Relaxed surfaces of La2O3 (P-3m1)

Miller indices refer to the conventional cell with roughly a = 3.9 Å, c = 6.1 Å. A slab's termination, or an adsorbate's site, needn't be the most stable one. Unless it was free, the lattice is the bulk crystal's, which may come from another functional.

A (01-11) slab (10 La and 15 O atoms), relaxed in r2SCAN:
25
Lattice="3.9201 0 0 -1.96 7.0144 0 0 0 29.3774" pbc="T T F"
O 1.96 3.936 7.863
La 0 5.041 8.476
O 0 0.091 8.906
La 1.96 1.856 9.021
O 0 2.985 9.672
O 0 5.572 10.757
La 1.96 6.743 11.394
O 1.96 1.629 11.567
La 0 3.466 11.966
O 1.96 4.6 12.655
O 0 0.3 13.739
La 1.96 1.413 14.457
O 0 3.286 14.689
La 1.96 5.16 14.92
O 0 6.272 15.639
O 1.96 1.972 16.722
La 0 3.106 17.411
O 1.96 4.943 17.811
La 0 6.844 17.983
O 0 1 18.621
O 0 3.587 19.705
La 1.96 4.716 20.357
O 0 6.481 20.472
La 0 1.531 20.901
O 1.96 2.636 21.514

A (0001) slab (6 La and 9 O atoms), relaxed in r2SCAN:
15
Lattice="3.9201 0 0 -1.96 3.3949 0 0 0 32.2693" pbc="T T F"
O 0 2.263 7.857
La 1.96 1.132 8.474
O 0 0 9.996
La 0 2.263 11.499
O 1.96 1.132 12.167
O 0 2.263 13.953
La 1.96 1.132 14.62
O 0 0 16.135
La 0 2.263 17.649
O 1.96 1.132 18.317
O 0 2.263 20.102
La 1.96 1.132 20.77
O 0 0 22.273
La 0 2.263 23.796
O 1.96 1.132 24.412

A (01-12) slab (24 La and 36 O atoms), relaxed in r2SCAN:
60
Lattice="7.8402 0 0 0 9.153 0 0 0 29.3" pbc="T T F"
O 0 5.566 7.953
O 3.92 5.975 7.99
La 1.802 7.015 8.187
La 6.038 7.015 8.187
O 0 8.522 8.157
La 0 4.206 9.822
La 3.92 4.369 9.762
O 1.896 5.577 10.03
O 5.944 5.577 10.03
O 2.098 8.451 10.106
O 5.742 8.451 10.106
La 0 0.496 10.224
O 2.1 2.594 10.216
O 5.741 2.594 10.216
La 3.92 0.719 10.57
La 1.967 6.855 11.984
La 5.873 6.855 11.984
O 0 8.133 12.128
O 3.92 5.017 12.231
O 0 4.952 12.263
O 0 1.828 12.382
O 3.92 8.148 12.374
O 3.92 1.842 12.575
La 1.928 3.134 12.727
La 5.912 3.134 12.727
La 0 0.214 14.192
La 3.92 0.244 14.349
O 1.937 1.506 14.593
O 5.903 1.506 14.593
O 1.858 7.555 14.65
O 5.983 7.555 14.65
O 1.937 4.451 14.707
O 5.903 4.451 14.707
La 3.92 5.713 14.951
La 0 5.743 15.108
La 1.928 2.823 16.573
La 5.912 2.823 16.573
O 3.92 4.115 16.725
O 0 4.129 16.918
O 3.92 6.962 16.926
O 0 1.006 17.037
O 3.92 0.94 17.069
O 0 6.977 17.172
La 1.967 8.255 17.316
La 5.873 8.255 17.316
La 3.92 5.238 18.73
O 2.1 3.363 19.084
O 5.741 3.363 19.084
La 0 5.461 19.076
O 2.098 6.659 19.193
O 5.742 6.659 19.193
O 1.896 0.38 19.27
O 5.944 0.38 19.27
La 3.92 1.589 19.538
La 0 1.751 19.478
O 0 6.589 21.143
La 1.802 8.095 21.113
La 6.038 8.095 21.113
O 0 0.391 21.347
O 3.92 9.135 21.31

A (11-22) slab (14 La and 21 O atoms), relaxed in r2SCAN:
35
Lattice="6.7898 0 0 0 7.2831 0 0 0 27.2202" pbc="T T F"
La 2.749 1.092 7.948
O 4.81 1.813 8.123
O 3.7 6.416 8.901
O 2.484 3.096 8.993
La 4.6 3.859 9.471
La 5.748 0.143 9.618
O 1.27 0.709 9.659
O 6.609 5.125 10.444
O 5.73 2.246 10.795
La 1.223 2.893 10.948
La 2.354 6.446 11.094
O 4.566 7.076 11.597
O 3.47 4.149 11.7
O 2.291 1.339 12.392
La 4.592 1.821 12.801
La 5.688 5.352 12.812
O 1.16 5.951 13.074
O 0 3.063 13.61
O 5.63 0.175 14.147
La 1.102 0.774 14.409
La 2.198 4.305 14.419
O 4.499 4.787 14.828
O 3.319 1.977 15.52
O 2.223 6.334 15.623
La 4.436 6.963 16.126
La 5.567 3.234 16.273
O 1.06 3.881 16.425
O 0.181 1.002 16.776
O 5.52 5.417 17.561
La 1.041 5.984 17.602
La 2.19 2.267 17.75
O 4.306 3.03 18.227
O 3.089 6.994 18.319
O 1.979 4.313 19.097
La 4.041 5.034 19.272

A (01-11) slab (14 La and 21 O atoms), relaxed in r2SCAN with the first 11 atoms held:
35
Lattice="3.9201 0 0 -1.96 7.0144 0 0 0 35.319" pbc="T T F"
O 0 3.286 14.689
La 1.96 5.163 14.944
O 0 6.286 15.616
O 1.96 1.929 16.732
La 0 3.052 17.404
O 1.96 4.929 17.659
La 0 6.806 17.915
O 0 0.915 18.587
O 0 3.572 19.703
La 1.96 4.696 20.375
O 0 6.572 20.63
O 1.96 3.938 7.861
La 0 5.044 8.474
O 0 0.095 8.901
La 1.96 1.859 9.019
O 0 2.988 9.671
O 0 5.577 10.753
La 1.96 6.745 11.395
O 1.96 1.629 11.575
La 0 3.478 11.966
O 1.96 4.602 12.655
O 0 0.312 13.734
La 1.96 1.421 14.428
La 0 1.423 20.891
O 1.96 2.532 21.585
O 1.96 5.257 22.664
La 0 6.381 23.353
O 0 1.215 23.744
La 1.96 3.114 23.924
O 0 4.282 24.566
O 0 6.871 25.648
La 0 0.985 26.3
O 1.96 2.749 26.418
La 0 4.815 26.845
O 1.96 5.92 27.458
